Relaxed structures from a DFT study of interstitial H near the interface of Al2O3 on Si(001)

They can include metastable forms and reference structures, such as a clean host or a free molecule. Learned potentials proposed many of the starting structures, and made any amorphous part.

A periodic cell (Al108H9O186Si208, charge +1), relaxed in HSE06:
511
Lattice="10.8885 10.8885 0 -10.8885 10.8885 0 0.0498 0.3116 31.9149" pbc="T T T"
O 1.417 4.229 0.092
O -6.887 7.096 0.125
O 4.01 7.096 0.132
O 1.419 15.132 0.08
Si 0.211 5.289 0.541
Si -5.809 5.929 0.531
Si 5.088 5.928 0.535
Si -4.899 10.431 0.504
Si 5.998 10.426 0.505
Si -2.526 13.479 0.549
Si 0.211 16.188 0.539
Si -2.526 2.585 0.55
Si -0.204 0.462 0.679
Si 2.536 3.18 0.723
Si -7.877 8.253 0.728
Si 3.016 8.255 0.726
Si -3.171 8.776 0.656
Si 7.725 8.771 0.667
Si -0.205 11.356 0.675
Si 2.536 14.084 0.711
Si -4.118 6.987 1.836
Si 1.358 6.962 1.809
Si -4.027 12.233 1.838
Si 6.863 12.23 1.841
Si 1.359 17.85 1.818
Si -1.347 4.171 1.89
Si 6.782 6.981 1.85
Si -1.412 9.723 1.881
Si 9.485 9.715 1.892
Si -1.346 15.065 1.887
Si 1.408 1.551 1.986
Si 4.093 4.343 1.982
Si -6.597 9.675 2.002
Si 4.296 9.675 2.002
Si 1.407 12.456 1.971
Si 4.09 15.235 1.984
Si -2.727 5.596 3.152
Si 0.014 8.33 3.163
Si -8.06 11.042 3.245
Si 2.837 11.068 3.219
Si -5.382 13.732 3.155
Si 5.506 13.731 3.152
Si -2.703 16.491 3.175
Si 0.021 19.213 3.183
Si -0.015 2.862 3.339
Si 2.692 5.664 3.306
Si -0.011 13.76 3.334
Si 2.693 16.552 3.316
Si -5.367 8.273 3.379
Si 5.527 8.274 3.385
Si -2.695 11.039 3.354
Si 8.196 11.035 3.356
Si -4.05 4.221 4.548
Si -1.384 6.983 4.525
Si 1.393 9.719 4.514
Si -4.045 15.11 4.547
Si 1.379 4.254 4.641
Si -9.479 9.673 4.56
Si -6.743 12.431 4.598
Si 4.147 12.436 4.6
Si 1.37 15.144 4.649
Si -1.342 17.854 4.566
Si -1.337 1.505 4.698
Si -6.799 6.962 4.679
Si 4.088 6.953 4.673
Si 6.873 9.647 4.711
Si -4.026 9.654 4.702
Si -1.341 12.405 4.688
Si -0.057 5.599 5.913
Si 2.759 8.412 5.923
Si 0.063 0.124 5.969
Si -2.712 2.896 5.986
Si 2.753 2.869 5.973
Si -5.41 5.564 5.953
Si 5.494 5.575 5.958
Si -8.15 8.34 5.991
Si -2.667 8.293 6.013
Si 8.242 8.292 6.017
Si 0.062 11.034 5.964
Si -5.413 11.054 5.994
Si 5.483 11.057 5.99
Si -2.707 13.793 5.99
Si 2.763 13.772 5.968
Si 0.013 16.512 5.978
Si 1.156 7.203 7.115
Si 1.41 1.489 7.336
Si -4.055 6.927 7.333
Si 6.855 6.925 7.34
Si -6.781 9.687 7.346
Si -1.309 9.694 7.326
Si 9.604 9.669 7.348
Si 1.408 12.399 7.331
Si -6.695 15.049 7.306
Si -1.332 15.141 7.343
Si 4.125 15.119 7.328
Si 1.391 17.858 7.346
Si -1.35 4.251 7.351
Si 4.108 9.702 7.354
Si -4.032 12.399 7.35
Si 6.84 12.413 7.36
H 2.166 6.277 7.926
Si 0.027 2.854 8.676
Si -2.698 5.596 8.717
Si -5.41 8.31 8.689
Si 5.493 8.311 8.678
Si -8.135 11.026 8.718
Si -2.659 11.042 8.7
Si 2.752 11.047 8.713
Si 8.233 11.038 8.69
Si -5.378 13.738 8.726
Si 0.032 13.758 8.689
Si 5.47 13.778 8.702
Si -2.675 16.483 8.723
Si 2.774 16.484 8.685
Si 0.053 19.217 8.719
Si 0 8.381 8.753
Si 3.009 5.359 8.915
Si -4.019 9.662 10.038
Si 6.87 9.671 10.04
Si -6.765 12.383 10.047
Si 4.121 12.406 10.044
Si 1.405 15.121 10.031
Si -1.32 1.506 10.089
Si -4.048 4.229 10.07
Si 1.374 4.174 10.087
Si -6.754 6.942 10.066
Si -1.336 6.971 10.059
Si 4.202 6.966 10.13
Si -9.493 9.675 10.099
Si 1.411 9.69 10.1
Si -1.309 12.395 10.087
Si -4.023 15.114 10.075
Si -1.319 17.873 10.058
Si -2.712 2.861 11.438
Si -5.356 5.615 11.443
Si 0.046 5.623 11.383
Si -8.124 8.293 11.424
Si -2.677 8.321 11.449
Si 2.76 8.295 11.435
Si 8.216 8.322 11.444
Si -5.359 11.056 11.374
Si 5.524 11.068 11.364
Si -8.128 13.705 11.424
Si -2.699 13.742 11.448
Si 2.744 13.741 11.392
Si 0.05 16.503 11.371
Si 0.032 0.14 11.478
Si 0.034 11.031 11.483
Si -5.312 16.486 11.482
Si -1.348 4.288 12.706
Si -6.7 9.679 12.676
Si 4.193 9.688 12.675
Si -6.719 15.063 12.708
Si 4.162 15.069 12.694
Si -1.338 15.18 12.707
Si 1.387 6.933 12.794
Si -9.486 12.389 12.834
Si -4.053 12.371 12.836
Si 1.41 12.409 12.815
Si 6.832 12.375 12.833
Si 1.386 17.822 12.783
Si -3.985 6.961 12.857
Si -1.362 9.683 12.852
Si 9.524 9.686 12.852
Si -3.96 17.857 12.877
Si 2.829 5.516 14.017
Si 2.826 16.408 14.011
Si -0.047 2.941 14.061
Si -5.358 8.418 14.108
Si 5.532 8.421 14.108
Si -8.02 10.979 14.072
Si 2.865 10.992 14.062
Si -0.044 13.829 14.061
Si -2.606 5.569 14.226
Si -0.009 8.278 14.169
Si -5.429 13.749 14.176
Si 5.453 13.757 14.166
Si -2.592 16.454 14.237
Si -0.007 19.163 14.164
Si -2.734 11.036 14.276
Si 8.152 11.04 14.272
Si -6.731 6.963 15.264
Si 4.159 6.966 15.263
Si 1.443 4.186 15.363
Si -9.442 9.661 15.365
Si 1.449 9.668 15.359
Si 1.446 15.076 15.361
Si -1.391 1.655 15.518
Si -1.388 12.543 15.517
Si -4.042 15.084 15.531
Si 6.842 15.083 15.527
Si -6.784 12.362 15.558
Si 4.105 12.367 15.553
Si -1.286 6.94 15.68
Si -4.116 9.686 15.711
Si 6.773 9.69 15.712
Si -1.278 17.831 15.685
Si -10.423 11.486 16.397
Si 0.468 11.488 16.398
Si -5.184 5.9 16.644
Si 5.706 5.902 16.643
Si 2.678 8.132 16.616
Si -8.732 13.168 16.563
Si 2.159 13.171 16.563
Si 2.68 19.016 16.62
Si 0.522 5.802 16.759
Si 0.525 16.689 16.761
Si -2.909 8.105 17.023
Si -2.927 13.613 17.044
Si 7.959 13.615 17.044
Si -2.906 18.995 17.021
O 1.572 7.016 17.138
Si -5.285 11.324 17.091
Si 5.601 11.326 17.089
O 1.578 17.899 17.148
O -4.031 6.914 17.272
O -4.03 17.805 17.269
O -3.915 12.272 17.501
O 6.972 12.273 17.501
H 0.151 0.304 17.823
H 4.93 5.345 17.767
O -7.295 8.71 17.8
O 3.592 8.709 17.797
H 0.155 11.191 17.823
H 4.933 16.229 17.77
O 2.179 2.355 18.222
O 0.439 5.043 18.205
O 2.183 13.242 18.222
O 0.438 15.927 18.206
O -2.363 8.757 18.385
O 8.526 8.759 18.384
O -2.601 3.349 18.468
O -2.595 14.234 18.469
O -5.687 11.268 18.72
O 5.2 11.268 18.719
Al 1.061 3.626 19.251
O -9.405 10.034 19.283
O 1.487 10.032 19.282
Al -9.276 11.741 19.288
Al 1.614 11.74 19.286
Al 1.064 14.514 19.251
Al -3.858 11.776 19.409
Al 7.03 11.776 19.407
Al -7.155 8.261 19.458
Al 3.733 8.261 19.456
O 2.496 4.665 19.606
O -5.457 7.605 19.614
O 5.431 7.604 19.614
O -2.102 11.494 19.602
O 8.786 11.495 19.601
O 2.5 15.554 19.603
O 0.345 2.05 19.681
O 0.347 12.937 19.68
Al 1.16 6.044 19.761
O -5.486 15.591 19.827
O 5.408 15.59 19.826
Al 1.162 16.932 19.758
O -2.97 5.609 19.862
Al -2.239 9.631 19.929
Al 8.649 9.632 19.928
O -2.971 16.496 19.861
O 2.245 7.473 19.995
O 2.245 18.362 19.997
Al -3.249 3.773 20.146
Al -4.631 6.147 20.054
O -0.197 7.201 20.096
Al -3.244 14.66 20.145
Al -4.632 17.034 20.056
O -0.197 18.088 20.094
O -3.977 10.161 20.301
O 6.911 10.162 20.299
O -4.303 13.186 20.307
O 6.584 13.185 20.308
Al 0.856 8.779 20.355
Al -6.441 11.1 20.407
Al 4.448 11.1 20.406
Al 0.855 19.667 20.355
O -7.985 11.943 20.497
O 2.904 11.942 20.497
Al -1.054 1.596 20.628
Al 3.901 4.423 20.587
O 0.273 4.672 20.573
Al -1.052 12.483 20.628
Al 3.904 15.311 20.585
O 0.278 15.56 20.574
Al -1.767 6.627 20.704
O -6.598 9.406 20.685
O 4.291 9.406 20.683
Al -1.767 17.515 20.702
O -0.72 9.62 20.808
O -0.721 20.508 20.808
Al -4.86 8.718 20.964
Al 6.028 8.718 20.962
O -2.81 8.104 21.08
O -2.811 18.992 21.079
O -1.818 3.125 21.157
O -1.815 14.013 21.157
O -6.749 13.916 21.634
O 4.14 13.916 21.633
O -4.77 6.605 21.798
O 6.118 6.603 21.798
O -5.649 11.618 21.912
O 5.238 11.617 21.912
O -0.27 0.922 22.038
O 3.414 5.49 22.016
O -0.269 11.81 22.039
O 3.415 16.378 22.015
Al -0.447 4.434 22.146
O 1.377 9.197 22.112
Al -8.07 12.788 22.055
Al 2.819 12.787 22.055
Al -5.029 13.385 22.061
Al 5.859 13.384 22.061
O -3.951 14.939 22.051
O 6.936 14.939 22.052
Al -0.445 15.323 22.145
O 1.377 20.086 22.112
O -1.799 5.687 22.23
O -1.798 16.575 22.228
O 1.539 3.111 22.382
O 1.54 13.998 22.382
Al -0.243 10.027 22.517
Al -0.243 20.916 22.517
O -4.667 9.136 22.729
O 6.221 9.135 22.728
Al 4.663 6.461 22.76
Al 4.663 17.349 22.759
Al -2.68 8.439 22.885
Al 8.208 8.439 22.884
Al -4.217 10.928 22.907
Al 6.671 10.927 22.907
O -3.519 12.555 22.905
O 7.369 12.555 22.905
Al -2.557 3.115 22.965
Al 2.179 4.638 22.984
Al -2.556 14.004 22.964
Al 2.18 15.527 22.983
Al -3.659 5.57 23.099
O 0.725 5.599 23.053
Al -3.659 16.458 23.098
O 0.726 16.488 23.053
O -0.891 8.298 23.181
O -0.891 19.187 23.181
O -6.899 7.962 23.256
O 3.989 7.961 23.256
O -2.536 10.211 23.252
O 8.351 10.21 23.251
O -8.714 11.767 23.32
O 2.176 11.767 23.32
O -0.811 3.161 23.432
Al -8.458 8.759 23.406
Al 2.43 8.758 23.407
O -0.81 14.05 23.432
Al 0.434 1.798 23.502
Al 0.436 12.687 23.502
Al 0.021 6.986 23.945
Al 0.022 17.875 23.945
O -3.229 7.145 23.957
O -5.591 13.617 23.968
O 5.297 13.617 23.968
O -5.394 16.451 23.992
O 5.495 16.451 23.991
O -3.229 18.034 23.956
O -0.138 10.815 24.241
O -0.139 21.705 24.241
O -2.919 4.347 24.303
Al -5.904 9.173 24.272
Al 4.984 9.173 24.272
O -2.919 15.236 24.302
O 2.991 4.145 24.449
O 2.992 15.033 24.448
O -5.156 10.823 24.489
O 5.732 10.822 24.489
O 1.472 7.831 24.573
O 1.472 18.72 24.573
O -7.686 9.747 24.717
O 3.202 9.746 24.718
Al -6.129 15.088 24.709
Al 4.76 15.088 24.709
Al -1.75 10.471 24.835
Al 9.137 10.472 24.835
Al -8.738 11.322 25.075
Al 2.15 11.321 25.075
Al -5.802 12.307 25.085
Al 5.086 12.306 25.086
O 1.054 2.048 25.285
O 1.054 12.936 25.286
O -0.614 6.145 25.358
O -0.615 17.035 25.357
Al -2.006 5.063 25.588
Al -3.484 7.678 25.645
Al 7.403 7.678 25.643
O -5.172 8.291 25.643
O 5.715 8.291 25.643
Al -2.006 15.953 25.587
O -2.324 9.036 25.697
O 8.563 9.036 25.697
O 3.454 12.449 25.674
O -7.434 12.45 25.673
Al 2.341 3.132 25.846
Al 2.341 14.02 25.846
Al 2.01 8.436 26.193
O -2.341 11.473 26.19
O 8.546 11.474 26.19
Al 2.011 19.325 26.193
O -3.151 6.101 26.44
O -9.439 10.22 26.438
O 1.449 10.219 26.438
O -3.152 16.989 26.439
O -6.373 15.228 26.485
O 4.515 15.228 26.485
O 1.861 4.877 26.623
O -5.009 12.89 26.568
O 5.878 12.889 26.569
O 1.86 15.765 26.622
O -1.013 4.224 26.812
O 3.479 7.432 26.753
O -1.014 15.114 26.811
O 3.479 18.32 26.753
Al 0.284 5.747 26.922
Al 0.283 16.636 26.922
Al 3.424 5.701 27.063
Al 3.423 16.589 27.062
O 0.809 7.519 27.182
Al -3.53 12.248 27.187
Al 7.358 12.248 27.187
O 0.809 18.408 27.181
Al -5.687 8.112 27.417
Al 5.202 8.113 27.418
Al -2.652 9.755 27.354
Al 8.236 9.754 27.353
O -3.632 8.288 27.668
O 7.255 8.288 27.669
Al -10.467 10.863 27.741
Al 0.421 10.864 27.741
O -8.112 13.754 27.711
Al -6.141 13.751 27.686
O 2.777 13.754 27.712
Al 4.747 13.751 27.687
O -0.941 9.728 27.947
O -0.942 20.616 27.945
Al -1.214 2.982 27.993
Al -1.214 13.872 27.992
Al -3.262 6.591 28.164
O -3.825 10.881 28.23
O 7.063 10.881 28.23
O -2.921 13.533 28.174
O 7.968 13.532 28.175
Al -3.263 17.479 28.163
O -0.261 1.527 28.325
O -5.222 6.541 28.259
O 5.666 6.541 28.259
O -0.262 12.416 28.325
O -6.189 9.42 28.387
O 4.699 9.42 28.388
O -1.448 6.898 28.539
Al -0.239 8.139 28.477
O -1.448 17.786 28.536
Al -0.24 19.028 28.476
O 0.509 5.237 28.687
O 0.509 16.125 28.687
Al 1.914 4.204 28.77
O 3.337 5.271 28.834
O -6.44 12.241 28.793
O 4.448 12.241 28.796
Al 1.914 15.092 28.772
O 3.337 16.16 28.833
O -9.085 10.956 28.94
O 1.803 10.955 28.939
Al -8.168 12.438 28.949
Al 2.72 12.437 28.95
O -5.268 14.666 28.962
O 5.62 14.666 28.962
Al -5.423 10.747 29.13
Al 5.466 10.746 29.131
O -2.918 5.227 29.288
O -2.919 16.117 29.287
Al 5.015 5.399 29.415
Al 5.014 16.287 29.413
Al -3.584 14.527 29.53
Al 7.304 14.527 29.531
Al -1.071 5.415 29.619
Al -1.071 16.305 29.619
O -0.987 3.512 29.681
O -0.989 14.403 29.68
O 1.658 2.725 29.85
O 0.56 8.608 29.879
O 1.656 13.613 29.851
O 0.56 19.498 29.877
Al -0.012 2.092 30.158
Al -0.014 12.983 30.157
Al -9.49 9.96 30.379
Al 1.398 9.96 30.378
O -5.186 10.907 30.852
O 5.708 10.901 30.854
O -10.484 11.351 31.038
O 0.402 11.351 31.035
O -5.378 16.462 31.039
O 5.507 16.46 31.037
O -0.609 6.004 31.18
H -2.695 8.709 31.193
H 8.199 8.698 31.204
O -3.356 14.066 31.161
O 7.534 14.065 31.163
O -0.613 16.899 31.179
O -8.3 9.625 31.532
O 2.591 9.623 31.528
H 3.38 13.757 31.543
H -7.509 13.741 31.556
O -1.106 2.004 31.897
O -1.107 12.897 31.893
